Relaxed structures from a DFT study of a free-standing 0.46 nm thick (111) film of W (Im-3m); 5 atomic layers

They can include metastable forms, forms that only their symmetry keeps from distorting, and reference structures, such as a clean host or a free molecule. Many lattices were held, and may come from another functional.

A film (5 W atoms), relaxed in PBEsol:
5
Lattice="4.487 0 0 2.2435 3.8859 0 0 0 18.7" pbc="T T F"
W 2.244 1.295 7.788
W 0 0 8.495
W 4.487 2.591 9.35
W 2.244 1.295 10.205
W 0 0 10.912

A film (5 W atoms), relaxed in r2SCAN:
5
Lattice="4.487 0 0 2.2435 3.8859 0 0 0 18.7" pbc="T T F"
W 2.244 1.295 7.777
W 0 0 8.49
W 4.487 2.591 9.35
W 2.244 1.295 10.21
W 0 0 10.923
